Relaxed structures from a DFT study of interstitial H near the interface of SiO2 on Si(111)

They can include metastable forms and reference structures, such as a clean host or a free molecule. Learned potentials proposed many of the starting structures, and made any amorphous part.

A periodic cell (H7O85Si182, net moment 1 μB), relaxed in HSE06:
274
Lattice="11.5491 0 0 0 13.3358 0 -0.2515 0.7446 30.4363" pbc="T T T"
Si 9.54 3.618 0.561
Si 7.605 0.207 0.657
Si 11.436 0.285 0.693
Si 0.024 6.897 0.738
Si 3.752 6.926 0.738
Si 5.602 10.335 0.693
Si 9.582 10.261 0.679
Si 3.775 0.393 0.79
Si 1.955 3.455 0.755
Si 5.672 3.598 0.839
Si 7.615 6.854 0.858
Si 1.848 10.27 0.862
Si 7.646 2.464 1.409
Si 11.457 2.506 1.449
Si 7.585 9.168 1.36
Si 1.843 12.529 1.45
Si 1.893 5.72 1.492
Si 9.607 5.801 1.49
Si 3.763 9.142 1.534
Si 11.474 9.127 1.506
Si 5.668 12.524 1.508
Si 9.538 12.475 1.476
Si 5.658 5.817 1.589
Si 3.816 2.5 1.766
Si 7.645 2.47 3.795
Si 11.469 2.493 3.825
Si 9.583 5.799 3.845
Si 7.614 9.157 3.761
Si 1.844 12.504 3.823
Si 9.546 12.48 3.831
Si 1.87 5.774 3.854
Si 5.684 5.821 3.92
Si 3.782 9.144 3.88
Si 11.466 9.134 3.856
Si 5.688 12.497 3.861
Si 3.789 2.486 4.054
Si 9.554 1.367 4.616
Si 7.638 4.695 4.605
Si 1.848 8.014 4.613
Si 9.525 8.034 4.609
Si 5.716 8.054 4.649
Si 3.757 11.381 4.632
Si 7.618 11.363 4.605
Si 11.473 11.371 4.608
Si 1.821 1.367 4.675
Si 5.741 1.364 4.678
Si 3.776 4.719 4.732
Si 11.487 4.694 4.653
Si 1.831 1.361 7.027
Si 5.727 1.359 7.02
Si 9.553 1.367 6.977
Si 7.639 4.704 6.964
Si 11.485 4.701 7
Si 1.853 8.025 6.967
Si 5.715 8.049 7
Si 9.539 8.035 6.977
Si 3.768 11.376 6.993
Si 7.629 11.361 6.967
Si 11.471 11.37 6.967
Si 3.779 4.712 7.056
Si 7.642 0.238 7.775
Si 11.454 0.242 7.791
Si 3.777 0.261 7.789
Si 1.847 3.588 7.797
Si 5.724 3.592 7.768
Si 9.551 3.591 7.757
Si 3.78 6.941 7.781
Si 7.625 6.92 7.784
Si 11.475 6.93 7.761
Si 1.836 10.247 7.75
Si 5.701 10.271 7.775
Si 9.551 10.257 7.767
Si 1.852 3.59 10.14
Si 5.733 3.592 10.11
Si 9.553 3.597 10.104
Si -0.06 6.931 10.12
Si 3.783 6.929 10.125
Si 7.625 6.926 10.145
Si 1.831 10.24 10.104
Si 5.706 10.268 10.13
Si 9.556 10.262 10.132
Si 7.634 13.574 10.124
Si 11.452 13.577 10.147
Si 3.779 0.261 10.153
Si -0.089 2.478 10.889
Si 3.802 2.51 10.892
Si 7.648 2.461 10.889
Si 1.863 5.813 10.915
Si 5.692 5.801 10.915
Si 9.566 5.822 10.89
Si -0.087 9.138 10.945
Si 3.767 9.154 10.879
Si 7.634 9.159 10.918
Si 1.838 12.455 10.885
Si 5.708 12.481 10.935
Si 9.528 12.472 10.964
Si -0.081 2.481 13.229
Si 3.819 2.537 13.237
Si 7.664 2.457 13.234
Si 9.584 5.827 13.235
Si 3.763 9.151 13.216
Si 1.831 12.439 13.228
Si 1.878 5.811 13.274
Si 5.688 5.791 13.272
Si -0.099 9.128 13.321
Si 7.641 9.163 13.278
Si 5.707 12.484 13.299
Si 9.504 12.481 13.335
Si 1.887 1.366 13.838
Si 7.664 4.691 13.934
Si 5.695 8.04 13.945
Si 5.718 1.399 14.023
Si -0.053 4.697 14.024
Si 1.866 8.03 14.049
Si 3.768 11.355 14.022
Si 9.573 1.382 14.114
Si 9.512 8.008 14.132
Si 11.43 11.367 14.067
Si 3.768 4.723 14.183
Si 7.588 11.35 14.185
Si 1.931 1.344 16.12
Si 7.693 4.655 16.247
Si 5.691 8.04 16.259
Si 5.716 1.411 16.366
Si -0.019 4.71 16.37
Si 1.88 8.033 16.399
Si 3.737 11.342 16.366
Si 11.372 11.361 16.424
Si 9.606 1.406 16.504
Si 9.474 7.944 16.526
Si 3.771 4.733 16.626
Si 7.544 11.33 16.602
Si 3.798 13.581 17.025
Si 1.815 3.449 17.149
Si 1.764 10.271 17.086
Si 0.07 13.622 17.06
Si 5.798 3.642 17.156
Si 9.616 3.677 17.234
Si 7.445 6.787 17.152
Si -0.041 6.925 17.168
Si 7.61 13.64 17.167
Si 3.851 7.052 17.304
Si 5.553 10.153 17.269
Si 9.484 10.164 17.304
H 3.744 13.614 18.504
O 0.547 0.458 18.638
O 1.528 2.993 18.725
O 6.909 6.466 18.703
O 1.656 10.299 18.716
O 7.433 0.523 18.791
O 6.134 3.879 18.762
O 9.729 3.91 18.871
O 4.136 7.447 18.905
O 5.245 9.849 18.882
O 9.537 9.959 18.951
Si 1.2 1.631 19.543
Si 0.172 6.822 19.497
Si 6.56 5.175 19.647
Si 4.541 8.729 19.85
H 1.216 5.842 19.874
O 10.262 6.27 20.039
O 0.609 8.284 20.104
Si 1.619 9.56 20.142
O 7.975 11.68 20.103
Si 9.523 4.824 20.205
Si 8.03 13.286 20.16
O 2.544 1.096 20.261
O 9.542 13.794 20.347
Si 8.9 10.386 20.372
O 7.931 4.913 20.455
O 3.145 9.194 20.518
O 0.133 1.902 20.717
O 5.314 5.376 20.673
O 7.988 9.244 21.049
O 5.535 8.496 21.129
O 1.118 10.653 21.207
Si 10.643 0.894 21.435
O 10.056 10.72 21.425
O 7.2 13.82 21.4
O 4.765 1.393 21.546
O 10.132 4.157 21.523
Si 3.169 1.466 21.694
O -0.152 12.899 21.939
Si 6.716 9.157 22.045
Si -0.114 11.288 22.011
O 2.715 2.96 22.131
Si 5.189 5.51 22.281
Si 6.03 0.881 22.393
O 10.023 1.779 22.647
O 1.389 6.824 22.592
O 6.314 10.619 22.609
O 6.636 6.089 22.68
O 3.941 6.44 22.763
O 2.649 13.776 22.842
Si 10.431 3.344 22.869
H 0.609 7.233 22.965
O 5.117 4.104 23.074
O 0.423 3.434 23.245
O 5.586 12.974 23.29
O 6.592 2.006 23.388
O 7.114 8.398 23.439
Si 1.986 3.388 23.519
O 0.02 10.824 23.536
Si 2.551 6.342 23.612
Si 6.042 11.563 23.884
Si 7.03 6.889 24.009
Si 5.987 3.276 24.149
O 9.688 4.008 24.124
O 2.445 4.808 24.068
Si 2.271 0.705 24.402
O 8.426 6.323 24.628
O 2.346 2.294 24.651
O 0.754 13.597 24.67
O 7.219 4.061 24.803
O 4.816 11.049 24.792
O 7.329 11.751 24.863
H 9.852 13.123 24.876
O 2.366 7.145 25.015
Si 0.713 10.58 24.959
O 2.292 10.881 24.964
Si 8.641 4.758 25.064
O 5.807 6.63 25.059
O 0.58 9.021 25.303
O 3.308 13.246 25.349
O 5.02 2.86 25.371
Si 3.548 11.663 25.58
Si 11.106 13.072 25.624
O -0.018 11.549 26.022
Si 1.466 7.935 26.099
Si 7.536 11.975 26.456
O 9.085 4.649 26.614
Si 5.735 6.275 26.642
O 7.507 13.539 26.849
Si 5.088 3.261 26.934
O 8.936 11.302 26.91
O 10.967 13.975 26.944
O 5.796 4.714 27.035
O 0.34 7.133 26.967
O 7.038 7.031 27.174
O 2.466 8.584 27.195
O 3.777 11.451 27.17
O 4.364 6.804 27.273
O 6.368 11.244 27.266
O 3.638 3.329 27.612
O 5.917 2.134 27.726
O 8.482 2.411 27.804
O 10.928 3.157 27.797
O 10.628 9.375 27.802
O 1.565 1.797 27.927
Si 9.416 3.709 27.892
Si 7.299 1.354 27.963
Si -0.031 1.669 28.042
Si 3.757 8.081 28.029
O 4.882 9.229 28.035
Si 5.02 10.831 28.005
O 9.469 7.053 28.098
Si 10.906 7.789 28.082
Si 9.308 10.273 28.097
Si 7.974 7.629 28.306
O 8.071 9.238 28.26
H 1.06 12.044 28.444
H 1.72 12.387 28.407
Si 2.688 2.647 28.71
O 9.22 4.423 29.338
O 7.311 0.746 29.456
O 11.085 1.098 29.488
O 0.004 7.616 29.543
O 3.382 7.68 29.534
O 9.473 11.098 29.471
O 5.074 11.349 29.523
O 3.5 1.579 29.63
O 1.989 3.822 29.598
O 7.289 7.226 29.693
H 5.261 4.359 29.795

A periodic cell (H7O85Si182, charge -1), relaxed in HSE06:
274
Lattice="11.5491 0 0 0 13.3358 0 -0.2515 0.7446 30.4363" pbc="T T T"
Si 1.846 10.244 0.387
Si 9.536 3.615 0.579
Si 7.602 0.2 0.677
Si 11.475 0.257 0.704
Si 9.613 10.24 0.703
Si 5.574 10.316 0.712
Si 3.726 0.366 0.797
Si 1.948 3.469 0.777
Si 0.026 6.937 0.762
Si 3.741 6.964 0.763
Si 5.659 3.595 0.859
Si 7.61 6.855 0.874
Si 7.638 2.461 1.42
Si 11.457 2.489 1.449
Si 7.585 9.174 1.367
Si 1.844 12.39 1.404
Si 1.887 5.733 1.502
Si 9.612 5.808 1.493
Si 0.035 9.19 1.476
Si 3.646 9.206 1.492
Si 5.651 12.52 1.501
Si 9.547 12.469 1.471
Si 5.642 5.824 1.595
Si 3.802 2.48 1.77
Si 7.641 2.468 3.804
Si 11.469 2.489 3.826
Si 9.581 5.801 3.848
Si 3.774 9.146 3.836
Si 11.47 9.136 3.821
Si 7.613 9.151 3.764
Si 1.843 12.491 3.778
Si 9.55 12.474 3.828
Si 1.867 5.782 3.862
Si 5.681 5.824 3.924
Si 5.678 12.491 3.856
Si 3.78 2.482 4.058
Si 9.553 1.361 4.615
Si 7.636 4.696 4.606
Si 1.847 8.027 4.61
Si 9.536 8.041 4.6
Si 5.701 8.062 4.637
Si 3.746 11.372 4.623
Si 7.615 11.363 4.596
Si 11.481 11.364 4.6
Si 1.817 1.345 4.661
Si 5.734 1.358 4.676
Si 3.772 4.718 4.73
Si 11.485 4.692 4.651
Si 1.827 1.356 7.016
Si 5.723 1.356 7.019
Si 9.551 1.364 6.975
Si 7.636 4.704 6.965
Si 11.482 4.699 6.998
Si 1.851 8.025 6.962
Si 5.711 8.048 6.99
Si 9.538 8.033 6.969
Si 3.764 11.373 6.983
Si 7.626 11.358 6.96
Si 11.47 11.367 6.958
Si 3.776 4.71 7.055
Si 1.834 10.246 7.749
Si 7.639 0.235 7.773
Si 11.452 0.238 7.789
Si 3.772 0.256 7.785
Si 1.844 3.583 7.793
Si 5.721 3.59 7.766
Si 9.549 3.589 7.756
Si 3.778 6.941 7.779
Si 7.622 6.923 7.779
Si 11.473 6.93 7.759
Si 5.697 10.269 7.769
Si 9.55 10.256 7.761
Si 3.776 0.258 10.15
Si 1.85 3.588 10.136
Si 5.731 3.59 10.109
Si 9.551 3.595 10.104
Si -0.062 6.929 10.117
Si 3.78 6.927 10.123
Si 7.623 6.925 10.142
Si 1.829 10.238 10.102
Si 5.704 10.266 10.126
Si 9.554 10.26 10.127
Si 7.631 13.572 10.122
Si 11.45 13.575 10.145
Si -0.091 2.476 10.889
Si 3.799 2.507 10.892
Si 7.645 2.459 10.889
Si 1.861 5.811 10.915
Si 5.69 5.8 10.915
Si 9.563 5.821 10.89
Si -0.09 9.136 10.944
Si 3.765 9.152 10.878
Si 7.631 9.157 10.916
Si 1.836 12.453 10.885
Si 5.705 12.479 10.934
Si 9.525 12.469 10.962
Si -0.083 2.479 13.23
Si 3.817 2.535 13.237
Si 7.662 2.455 13.235
Si 9.582 5.825 13.236
Si 3.761 9.148 13.216
Si 1.829 12.437 13.228
Si 1.875 5.808 13.274
Si 5.686 5.788 13.273
Si -0.101 9.126 13.321
Si 7.638 9.161 13.277
Si 5.705 12.482 13.298
Si 9.502 12.479 13.334
Si 1.885 1.364 13.842
Si 7.662 4.688 13.938
Si 5.693 8.038 13.947
Si 5.716 1.397 14.026
Si -0.056 4.695 14.028
Si 1.864 8.027 14.05
Si 3.766 11.352 14.023
Si 9.571 1.38 14.116
Si 9.509 8.007 14.135
Si 11.428 11.364 14.068
Si 3.766 4.721 14.185
Si 7.586 11.348 14.184
Si 1.929 1.342 16.123
Si 7.691 4.653 16.252
Si 5.689 8.037 16.263
Si 5.715 1.409 16.369
Si -0.021 4.707 16.375
Si 1.878 8.03 16.402
Si 3.735 11.339 16.367
Si 11.37 11.359 16.424
Si 9.604 1.403 16.506
Si 9.472 7.943 16.53
Si 3.769 4.731 16.629
Si 7.542 11.327 16.602
Si 3.796 13.578 17.028
Si 1.762 10.268 17.089
Si 0.068 13.619 17.063
Si 1.813 3.445 17.156
Si 5.797 3.64 17.162
Si 9.614 3.674 17.241
Si 7.443 6.785 17.159
Si -0.043 6.923 17.173
Si 7.609 13.637 17.171
Si 3.849 7.05 17.308
Si 5.551 10.15 17.272
Si 9.482 10.164 17.309
H 3.743 13.61 18.507
O 0.543 13.789 18.642
O 1.527 2.986 18.733
O 6.907 6.464 18.711
O 1.653 10.296 18.72
O 7.434 0.516 18.796
O 6.132 3.878 18.77
O 9.726 3.905 18.88
O 4.134 7.446 18.91
O 5.243 9.848 18.886
O 9.536 9.967 18.957
Si 1.199 1.624 19.549
Si 0.171 6.819 19.503
Si 6.557 5.173 19.656
H 1.215 5.84 19.88
Si 4.54 8.728 19.855
O 10.262 6.265 20.045
O 0.608 8.281 20.109
Si 1.617 9.559 20.146
O 7.971 11.679 20.122
Si 9.522 4.819 20.214
Si 8.03 13.286 20.168
O 2.541 1.085 20.266
Si 8.899 10.385 20.382
O 9.544 13.787 20.352
O 7.93 4.91 20.462
O 3.143 9.194 20.522
O 0.132 1.895 20.724
O 5.311 5.374 20.681
O 7.989 9.235 21.048
O 5.534 8.496 21.134
O 1.113 10.652 21.21
Si 10.641 0.888 21.443
O 10.055 10.715 21.436
O 7.203 13.836 21.404
O 4.763 1.386 21.546
O 10.131 4.153 21.532
Si 3.167 1.455 21.7
Si -0.116 11.282 22.025
O -0.156 12.893 21.951
O 2.71 2.949 22.132
Si 6.719 9.153 22.051
Si 5.182 5.508 22.291
Si 6.028 0.88 22.399
O 10.015 1.776 22.65
O 1.377 6.82 22.608
O 6.329 10.618 22.609
O 6.627 6.09 22.686
O 3.931 6.436 22.769
O 2.651 13.764 22.847
Si 10.428 3.339 22.881
H 0.614 7.253 22.99
O 5.11 4.1 23.078
O 0.421 3.415 23.251
O 5.592 12.965 23.285
O 6.577 2.003 23.402
O 7.114 8.393 23.443
Si 1.986 3.375 23.524
O 0.025 10.812 23.545
Si 2.543 6.336 23.626
Si 6.051 11.558 23.89
Si 7.027 6.885 24.019
O 9.69 4.007 24.134
O 2.439 4.797 24.067
Si 5.978 3.278 24.162
Si 2.28 0.691 24.411
O 8.427 6.32 24.626
O 2.356 2.282 24.651
O 0.764 13.586 24.679
O 7.219 4.062 24.794
O 4.816 11.036 24.776
O 7.335 11.752 24.868
H 9.863 13.124 24.885
O 2.358 7.132 25.028
Si 0.717 10.576 24.975
O 2.295 10.879 24.967
Si 8.639 4.758 25.074
O 5.808 6.626 25.07
O 0.588 9.015 25.311
O 5.014 2.875 25.387
O 3.323 13.234 25.35
Si 3.559 11.647 25.587
Si 11.113 13.073 25.642
O -0.019 11.546 26.029
Si 1.467 7.928 26.119
Si 7.537 11.962 26.468
O 9.071 4.652 26.623
Si 5.74 6.278 26.659
O 10.974 0.661 26.944
O 8.943 11.3 26.919
O 7.491 13.525 26.865
Si 5.091 3.27 26.956
O 5.819 4.715 27.044
O 0.337 7.13 26.981
O 7.043 7.041 27.179
O 2.475 8.573 27.203
O 3.801 11.425 27.165
O 4.365 6.798 27.283
O 6.372 11.207 27.251
O 3.647 3.361 27.637
O 5.907 2.125 27.731
O 8.466 2.409 27.787
O 10.908 3.168 27.807
O 10.626 9.369 27.805
O 1.56 1.867 27.9
Si 9.395 3.709 27.906
Si 7.291 1.347 27.975
Si 5.032 10.813 28.023
H 1.759 12.811 28.002
Si -0.028 1.687 28.051
O 9.467 7.049 28.107
Si 10.905 7.787 28.104
Si 3.755 8.069 28.056
O 4.885 9.212 28.061
Si 9.314 10.274 28.115
Si 7.975 7.631 28.322
O 8.074 9.238 28.267
H 1.473 12.245 28.394
Si 2.682 2.677 28.727
O 9.189 4.413 29.351
O 7.315 0.755 29.469
O 11.111 1.108 29.494
O 9.463 11.097 29.486
O 5.12 11.35 29.527
O 3.471 1.592 29.639
O 1.985 3.853 29.613
O -0.002 7.606 29.56
O 3.382 7.649 29.551
O 7.285 7.226 29.703
H 5.259 4.352 29.814
